Relaxed structures: amorphous As23Ge11Se66

A learned potential made each cell by melting and quenching, and DFT then relaxed it at 0 K.

A cell of the glass, with its volume free (As22Ge11Se64), relaxed in r2SCAN+rVV10:
97
Lattice="14.2445 0 0 0 14.2445 0 0 0 14.2445" pbc="T T T"
Se 9.758 5.533 0.016
As 1.601 13.693 0.301
As 2.139 10.106 0.375
As 5.203 11.575 0.547
Se 2.997 7.851 0.609
Se 3.213 3.834 0.685
Ge 7.933 6.842 0.665
As 6.138 1.756 0.928
Se 7.924 0.19 1.253
As 6.067 9.369 1.293
Se 12.561 4.077 1.602
Se 0.758 1.185 1.738
Ge 5.035 4.954 1.765
Se 13.908 8.221 1.898
Se 10.718 9.2 1.889
Se 4.446 0.402 2.032
As 10.629 2.691 2.111
Se 3.419 11.115 2.198
Ge 2.841 2.137 2.312
As 0.768 6.161 2.517
Se 6.573 3.397 2.674
Se 8.102 6.682 3.033
As 2.653 7.666 2.979
Se 7.069 10.416 3.251
Se 12.03 1.187 3.416
Ge 8.921 8.887 3.423
Se 0.48 11.19 3.499
As 7.501 13.633 3.547
Se 4.519 6.308 3.638
As 12.118 8.463 3.711
Se 9.551 12.441 3.888
Se 2.777 2.89 4.543
As 0.382 3.345 4.458
Se 8.32 1.445 4.613
As 1.492 13.101 4.598
Ge 10.362 0.247 4.789
Se 0.162 5.731 4.818
Se 12.754 10.586 4.787
Se 9.931 8.862 5.502
As 2.889 9.894 5.799
Se 10.076 3.906 5.884
Se 3.415 12.237 5.892
Se 14.025 13.354 6.252
Se 5.12 1.172 6.481
Se 6.441 8.247 6.45
Se 13.986 2.861 6.766
Se 6.933 12.087 7.019
Se 10.97 0.309 7.074
As 12.77 7.919 7.125
Se 3.339 4.703 7.173
Se 0.883 0.926 7.299
As 9.36 2.13 7.397
Se 4.343 8.831 7.43
Se 1.427 10.152 7.699
Ge 4.959 3.077 7.875
As 10.166 5.297 7.882
Se 6.96 4.387 8.041
Se 0.746 7.958 8.13
Ge 5.961 13.916 8.135
Se 10.94 11.102 8.197
Se 12.504 5.795 8.255
Se 7.743 8.782 8.348
Se 11.415 8.875 8.886
As 6.493 10.718 9.007
Se 10.441 3.327 9.259
Ge 3.258 4.841 9.536
Se 7.31 0.84 9.701
Se 4.336 13.219 9.732
Se 4.075 2.663 10.044
Ge 11.779 12.001 10.242
Se 14.135 12.194 10.189
Ge 6.716 5.1 10.307
Se 1.073 4.984 10.381
Se 8.325 11.544 10.426
Se 4.715 6.437 10.542
Se 10.767 14.14 10.735
Se 8.545 6.498 10.846
Se 12.675 1.273 10.983
As 5.812 14.23 11.391
As 13.488 8.017 11.518
Se 1.612 8.433 11.688
Ge 14.117 13.846 11.899
Se 7.13 3.458 11.969
As 9.332 4.54 12.096
Se 12.521 4.582 12.1
Se 10.992 10.578 12.054
Se 7.085 12.334 12.263
Se 1.966 0.553 12.365
As 1.909 6.113 12.355
Se 13.061 9.864 12.914
Se 3.804 10.836 12.978
Se 13.764 6.164 13.318
As 12.863 2.762 13.817
Se 10.697 1.759 14.085
Se 5.842 6.084 14.107
Se 7.971 9.07 14.068
Se 13.529 13.07 14.055

A cell of the glass, with its volume free (As24Ge11Se68), relaxed in r2SCAN+rVV10:
103
Lattice="14.5367 0 0 0 14.5367 0 0 0 14.5367" pbc="T T T"
Se 3.361 0.292 0.215
Se 11.753 7.138 0.753
As 12.71 4.92 0.889
Se 11.769 11.326 0.858
As 4.569 5.24 0.952
Ge 13.965 10.424 0.966
Se 8.557 9.604 1.103
Se 1.672 1.474 1.298
Se 2.284 5.775 1.529
Se 1.013 12.104 1.599
Ge 9.909 3.489 1.682
Se 9.289 1.198 1.815
Se 4.851 3.074 2.077
Se 7.937 4.784 2.154
Se 3.053 9.34 2.549
As 6.64 9.814 2.638
Se 6.566 13.951 2.83
Se 13.643 9.1 2.923
Se 11.467 4.455 3.108
As 8.927 6.711 3.227
As 3.405 7.039 3.283
As 7.63 1.489 3.519
Se 6.659 7.58 3.548
Se 13.701 1.913 3.561
Se 13 13.151 3.766
As 0.494 14.433 3.888
Ge 1.197 9.266 3.997
As 4.127 3.923 4.209
Se 0.606 3.573 4.46
Se 3.976 12.455 4.457
Se 7.503 10.854 4.619
Se 13.056 6.583 4.953
Se 1.736 7.186 5.022
As 6.277 12.916 4.968
As 9.848 13.366 5.085
Se 3.8 1.797 5.305
Se 6.261 4.297 5.402
Se 10.726 9.465 5.373
Se 9.116 5.908 5.519
Se 8.786 0.951 5.591
Se 0.976 10.936 5.669
Se 12.07 13.778 5.872
Ge 11.031 7.17 6.014
Ge 1.596 2.169 6.168
Se 0.676 0.012 6.309
Ge 3.257 11.157 6.298
Se 12.083 3.059 6.384
Se 4.375 9.112 6.749
As 13.276 5.076 6.87
Se 8.991 12.527 7.198
Se 3.459 5.374 7.254
Ge 9.571 10.227 7.305
As 5.258 3.813 7.535
Se 13.04 10.277 7.866
As 4.225 14.327 7.969
Se 11.625 6.421 8.186
As 10.69 3.179 8.347
Se 7.807 8.938 8.301
Se 5.876 10.249 8.276
Se 1.195 2.617 8.455
Se 3.197 12.206 8.461
Se 10.723 0.73 8.615
Se 7.293 1.411 8.744
As 6.767 5.483 8.969
Se 0.43 6.067 9.15
Se 11.055 9.918 9.136
As 6.366 13.717 9.109
As 2.337 4.609 9.255
Se 1.685 9.394 9.621
Se 14.411 10.885 9.681
Se 13.797 14.295 9.844
Se 3.559 0.846 10.05
Se 4.985 6.694 10.077
Se 12.255 3.459 10.173
As 11.924 1.1 10.656
Se 7.835 4.345 10.679
Se 1.121 7.49 10.896
As 6.923 1.943 11.016
As 5.358 14.365 11.297
Se 9.123 13.61 11.385
Se 11.844 7.929 11.504
Ge 0.302 14.439 11.944
Se 8.987 1.311 12.124
Se 1.626 12.472 12.071
Se 1.343 2.038 12.205
Se 6.748 10.079 12.15
As 4.381 10.239 12.241
Ge 5.306 6.463 12.42
Se 10.294 9.308 12.571
As 11.443 11.423 13.008
Se 14.258 5.417 13.064
Se 4.358 4.407 13.231
Se 7.489 6.772 13.342
Se 3.743 8.07 13.251
Ge 13.177 7.413 13.418
Se 9.271 12.414 13.418
Se 0.099 9.37 13.531
Se 13.338 0.133 13.759
Se 11.043 3.673 14.141
As 0.014 2.211 14.199
As 6.714 8.851 14.27
Se 4.493 11.533 14.294
Ge 2.429 12.687 14.292

A cell of the glass, with its volume free (As22Ge11Se64), relaxed in r2SCAN+rVV10:
97
Lattice="14.2147 0 0 0 14.2147 0 0 0 14.2147" pbc="T T T"
As 11.838 5.377 0.238
Ge 5.133 3.501 0.307
Se 13.493 8.952 0.263
Se 5.17 9.112 0.27
As 6.276 6.973 0.663
Se 8.958 0.529 0.784
Ge 7.382 12.988 1.005
Ge 1.118 10.116 1.246
Se 0.296 3.256 1.253
Se 7.244 3.619 1.441
Se 13.032 14.017 1.412
Se 10.449 8.144 1.566
Se 2.415 8.164 1.619
Se 3.675 2.406 1.827
Se 11.001 3.938 1.973
Se 8.209 11.05 2.118
As 1.054 13.544 2.089
As 2.21 4.269 2.281
Se 5.549 13.442 2.451
Ge 13.173 4.247 2.92
Se 5.357 6.611 2.862
Se 13.728 6.543 3.073
Se 8.668 7.958 3.156
Se 0.754 11.38 3.184
As 6.981 4.956 3.468
Ge 6.324 11.443 3.528
Se 4.534 9.897 3.75
Se 11.082 1.474 4.186
Se 11.568 9.534 4.207
Se 1.16 0.337 4.332
As 9.103 0.115 4.491
As 5.931 1.749 4.548
As 2.004 3.562 4.725
As 3.299 13.484 4.756
Se 13.811 3.397 5.065
Se 5.373 4.041 5.072
As 9.854 8.263 5.268
Se 2.444 5.875 5.371
As 0.147 6.542 5.444
Se 0.89 8.842 5.436
Se 11.032 6.147 5.484
As 13.145 10.154 5.95
Se 6.799 11.663 5.86
Se 7.901 1.631 5.958
Ge 4.65 10.588 6.022
Se 10.286 12.963 6.118
As 11.98 0.487 6.195
Se 4.381 0.867 6.177
Se 2.782 11.962 6.567
As 9.459 4.895 6.785
Se 5.446 6.958 6.987
Se 4.242 8.892 7.64
Se 11.36 3.81 7.804
Se 12.213 9.002 7.864
Se 10.699 1.569 7.991
Se 13.814 12.545 8.099
Se 9.008 6.742 8.368
Se 3.469 3.548 8.697
Se 6.755 6.331 8.814
Se 1.046 6.517 8.757
Se 2.308 0.357 8.86
As 9.043 10.187 8.974
Se 6.762 2.494 9.287
Ge 12.535 10.945 9.253
Se 14.002 2.846 9.566
Se 6.975 11.326 9.657
Se 10.426 11.997 9.692
As 3.13 5.657 9.765
As 0.89 13.158 10.124
Se 2.506 11.341 10.161
Ge 0.073 5.06 10.332
As 2.025 2.261 10.362
As 8.907 2.498 10.456
Se 9.417 8.628 10.801
Se 5.81 9.641 10.765
As 5.89 3.865 11.081
Se 8.136 0.326 11.225
Se 12.336 6.058 11.224
Se 13.126 10.361 11.492
Se 1.973 4.851 11.795
Ge 1.289 10.304 11.875
Se 8.116 4.173 12.026
Se 2.047 8.092 12.042
Se 11.73 0.895 12.3
Se 11.676 4.096 12.398
Se 5.041 2.13 12.592
Se 1.19 0.93 12.837
Se 9.08 9.795 12.871
Ge 6.576 10.247 12.92
Ge 9.757 13.969 12.861
Se 6.297 12.561 13.12
As 13.599 13.729 13.229
Se 10.315 11.685 13.588
Se 4.58 5.688 13.702
Se 1.925 11.613 13.806
Se 9.813 6.644 14.093
As 0.979 7.26 14.065

A cell of the glass, with its volume free (As24Ge11Se68), relaxed in r2SCAN+rVV10:
103
Lattice="14.5615 0 0 0 14.5615 0 0 0 14.5615" pbc="T T T"
As 7.036 1.901 0.125
Se 13.07 4.448 0.146
Se 4.458 9.786 0.072
Se 10.736 7.328 0.775
Se 6.76 7.568 0.826
Se 7.005 14.221 1.034
Se 14.297 7.484 1.094
Ge 2.252 3.536 1.31
Se 3.661 6.707 1.605
As 8.227 9.367 1.666
Se 10.973 13.625 1.694
Se 0.54 1.999 1.854
Se 8.779 4.701 1.887
Se 3.451 13.207 1.86
Se 0.784 10.912 2.223
Se 4.048 2.316 2.277
Se 11.361 10.254 2.437
Se 1.913 5.486 2.604
Se 6.832 11.101 2.615
Se 7.152 6.252 2.701
Se 11.174 2.59 2.823
Se 7.564 0.497 3.147
Ge 14.524 8.867 3.07
Ge 9.964 0.59 3.201
As 2.212 1.235 3.431
As 11.971 12.34 3.485
Se 13.105 5.066 3.968
As 1.948 11.943 4.04
As 9.575 3.883 4.07
As 10.947 6.059 4.11
Se 12.408 9.054 4.146
Se 4.734 8.521 4.547
Ge 6.622 9.97 4.687
Se 1.227 7.952 4.859
Se 10.113 12.252 5.012
Se 1.615 3.054 5.128
Se 4.6 4.644 5.137
Ge 2.774 9.797 5.109
Se 8.523 8.632 5.164
Se 5.715 2.606 5.462
Se 10.486 14.524 5.465
Se 14.14 1.989 5.781
Se 0.217 12.18 5.825
As 13.163 4.151 6.25
Se 3.452 13.955 6.246
Se 7.788 5.355 6.37
Se 11.196 6.89 6.45
Se 6.728 11.333 6.623
Se 10.993 3.13 6.744
As 7.133 3.227 7.299
As 8.484 9.819 7.31
Ge 3.917 4.871 7.401
Ge 9.923 5.188 7.418
Se 3.021 10.371 7.421
As 1.919 12.557 7.464
Se 3.514 7.206 7.662
Se 1.847 3.792 7.853
As 14.263 9.571 8.074
Se 11.878 9.919 8.091
As 3.727 0.951 8.152
Se 7.268 8.296 8.754
Se 5.542 4.027 8.913
Se 11.483 13.476 8.933
Se 14.204 7.373 9.149
Se 1.625 0.789 9.324
Ge 1.917 6.851 9.375
Se 9.735 5.407 9.762
Se 4.768 14.059 9.8
As 9.337 7.829 9.892
Se 0.374 10.964 9.961
Ge 11.495 11.352 9.973
Se 9.035 1.398 10.158
Se 12.537 2.19 10.156
Se 1.964 4.628 10.154
As 11.095 0.366 10.846
Se 3.901 10.262 10.827
As 2.64 13.802 10.906
Se 9.374 11.112 11.04
As 2.983 8.162 11.252
Se 13.204 10.774 11.525
As 14.129 2.112 11.971
As 9.362 3.014 11.961
Se 14.089 14.266 12.05
Se 7.075 3.812 12.078
Se 8.494 7.617 12.139
Se 4.68 6.81 12.245
Se 12.508 7.194 12.43
Se 5.919 1.83 12.544
As 5.668 10.287 12.634
As 9.876 9.51 12.832
Se 2.884 0.64 12.927
Se 5.313 12.677 12.885
Se 1.433 8.06 13.073
Se 1.512 11.766 13.396
Se 2.441 4.107 13.581
As 11.181 5.594 13.679
Se 9.322 1.612 13.893
Ge 2.974 6.405 13.905
Se 12.721 2.251 13.951
As 1.024 14.05 13.993
Se 8.408 10.786 14.274
As 12.537 8.661 14.363
Ge 3.62 12.008 14.496

A cell of the glass, with its volume free (As22Ge11Se64), relaxed in r2SCAN+rVV10:
97
Lattice="14.2404 0 0 0 14.2404 0 0 0 14.2404" pbc="T T T"
Se 13.004 1.057 0.141
Se 11.658 11.777 0.216
Se 7.547 5.13 0.514
Se 10.776 1.251 0.8
Se 12.207 4.553 0.907
As 2.969 4.656 0.973
Se 11.582 8.158 1.057
Se 7.774 12.819 1.109
Se 5.513 7.811 1.63
As 8.721 10.675 1.766
Se 1.178 3.322 1.889
Ge 2.246 11.998 1.944
Se 2.122 0.101 2.018
Se 4.298 10.961 2.442
Se 10.882 11.513 2.412
Se 1.443 7.333 2.451
As 6.945 6.06 2.64
Se 8.148 2.888 2.779
Se 8.99 7.377 2.925
Se 0.176 11.164 2.933
As 10.384 2.832 3.041
Se 4.07 4.459 3.129
As 13.821 6.306 3.696
Ge 2.818 6.244 4.101
Se 7.981 10.863 4.053
Se 6.121 13.922 4.11
As 2.511 0.552 4.398
Se 10.784 0.947 4.54
As 0.878 9.509 4.467
Se 13.027 8.379 4.698
As 7.864 8.522 4.696
As 4.997 11.813 4.664
Se 4.142 7.996 5.012
Se 0.175 0.803 5.066
Se 1.062 5.418 5.443
Se 2.806 12.6 5.362
Se 11.203 4.648 5.508
Se 5.561 0.95 5.987
As 8.923 5.301 6.102
Se 9.765 8.527 6.157
Se 5.628 4.851 6.256
As 10.705 2.382 6.478
Se 8.375 2.996 6.502
Se 10.992 12.177 6.809
Se 0.561 10.634 6.851
Ge 4.909 6.984 7.035
Se 7.082 11.887 7.302
As 0.484 14.227 7.329
Se 2.534 1.23 7.749
Se 6.229 8.797 7.826
Ge 6.751 14.103 7.779
As 0.354 8.392 7.941
Ge 12.639 11.032 7.994
Ge 8.48 8.06 8.104
Se 13.982 3.439 8.306
Se 5.496 3.699 8.293
Se 12.205 8.714 8.418
Se 8.947 0.59 8.484
Se 8.819 5.77 8.511
As 3.161 4.262 8.616
As 9.436 12.461 8.692
Se 13.237 1.205 8.757
Se 12.023 4.614 8.822
Se 3.357 6.706 8.773
Se 3.254 11.709 8.857
Ge 3.429 14.033 9.4
Se 5.632 0.431 9.848
Se 9.346 9.416 9.838
Se 13.373 12.368 9.816
Se 1.16 9.016 10.127
Se 11.24 12.835 10.623
Se 2.981 3.617 10.911
Se 4.09 10.956 10.929
As 13.459 7.851 11.022
As 12.275 4.31 11.226
As 7.326 9.659 11.154
Se 2.031 14.236 11.338
Se 10.771 2.424 11.413
Se 7.058 3.435 11.443
Se 7.94 11.889 11.826
Se 10.835 6.121 11.934
Se 12.193 9.688 11.971
Ge 4.903 4.195 12.23
Se 4.813 6.573 12.209
Ge 3.207 12.559 12.491
Se 7.701 1.691 12.903
Se 0.281 6.937 13.043
Se 8.232 8.44 13.042
As 9.694 2.969 13.47
Se 4.998 13.686 13.553
As 6.403 11.75 13.708
Ge 12.3 6.5 13.798
Ge 6.486 7.049 13.834
Se 1.8 11.289 13.926
Se 4.281 2.93 14.161
As 13.994 3.296 14.169
As 13.055 9.79 14.19

A cell of the glass, with its volume free (As24Ge11Se68), relaxed in r2SCAN+rVV10:
103
Lattice="14.5374 0 0 0 14.5374 0 0 0 14.5374" pbc="T T T"
Se 4.497 2.817 0.083
As 14.16 11.34 0.267
Se 0.893 2.159 0.595
As 4.778 5.161 0.563
Se 2.401 5.845 0.599
Se 4.365 11.42 0.613
Se 10.825 3.015 0.78
Se 7.89 9.263 1.052
As 10.595 12.099 1.149
Se 8.089 5.845 1.402
As 13.656 0.904 1.641
Se 9.834 14.33 1.667
As 2.908 10.092 2.011
Se 14.229 5.927 2.513
Se 11.204 8.029 2.465
Se 0.865 14.013 2.523
Se 4.547 8.41 2.636
Ge 4.932 12.513 2.644
Ge 3.006 6.652 2.741
As 8.64 7.706 2.705
As 11.674 5.782 2.933
Se 4.375 0.278 2.96
Se 6.504 1.253 3.059
Se 7.203 12.096 3.242
As 0.634 3.68 3.424
Se 13.118 2.517 3.481
Se 13.603 10.946 3.61
Se 4.213 4.803 3.66
Se 0.98 7.388 3.846
Se 3.19 11.551 3.936
Se 14.165 13.182 4.326
Ge 7.318 14.114 4.562
Se 9.979 10.932 4.86
Se 9.534 0.293 5.16
Se 11.296 5.366 5.269
As 12.256 10.427 5.569
Se 0.823 4.194 5.745
Ge 3.216 4.263 5.729
Se 6.657 8.319 5.773
As 10.274 7.414 6.026
Se 4.236 2.14 6.092
Se 6.397 3.103 6.316
Ge 10.2 12.83 6.274
Se 8.041 6.527 6.405
Se 5.864 13.667 6.398
Se 1.492 0.305 6.67
Se 12.972 1.857 6.815
Se 3.33 9.149 6.814
Se 12.486 12.519 6.839
As 7.188 11.657 6.856
Se 1.928 12.662 7.443
Se 4.045 5.662 7.484
As 2.144 7.144 7.468
Se 9.467 3.603 7.565
Se 13.376 7.128 7.844
As 5.437 8.587 7.855
Se 8.925 12.598 8.244
Ge 11.399 2.554 8.414
As 10.99 7.213 8.404
Se 10.419 9.547 8.416
As 0.072 1.144 8.454
As 5.623 3.15 8.657
Se 6.047 10.778 8.734
Se 1.323 3.173 8.827
Se 7.205 1.536 9.64
Se 4.184 0.082 9.686
Se 6.858 5.017 9.667
Se 10.764 0.715 9.789
As 2.227 13.187 9.791
As 8.64 3.44 9.891
Se 2.033 7.257 9.879
Ge 14.28 7.951 9.88
Se 12.297 3.95 10.092
Se 14.039 10.311 10.059
Se 3.233 11.112 10.487
Se 10.243 9.893 10.733
As 8.476 8.238 10.872
As 1.972 2.621 11.087
Se 4.026 3.887 11.104
As 11.358 2.268 11.574
Se 13.05 6.943 11.643
Ge 1.239 10.586 11.674
As 4.132 0.292 12.093
Se 13.367 1.08 12.231
Se 0.887 4.454 12.198
Se 6.815 9.256 12.226
As 5.463 2.452 12.417
Se 9.615 13.545 12.421
Se 5.949 13.31 12.45
Se 9.355 6.842 12.673
Se 1.739 8.683 13.024
Se 0.902 12.479 13.041
Se 5.426 6.456 13.224
Ge 14.053 2.992 13.405
As 14.09 7.842 13.642
Se 12.746 9.822 13.617
Se 9.191 11.625 13.74
Se 12.184 4.407 13.984
Ge 7.482 7.48 13.98
Se 8.829 2.743 14.074
Ge 8.735 0.343 14.173
Se 12.468 12.995 14.476
Se 6.435 14.291 14.529
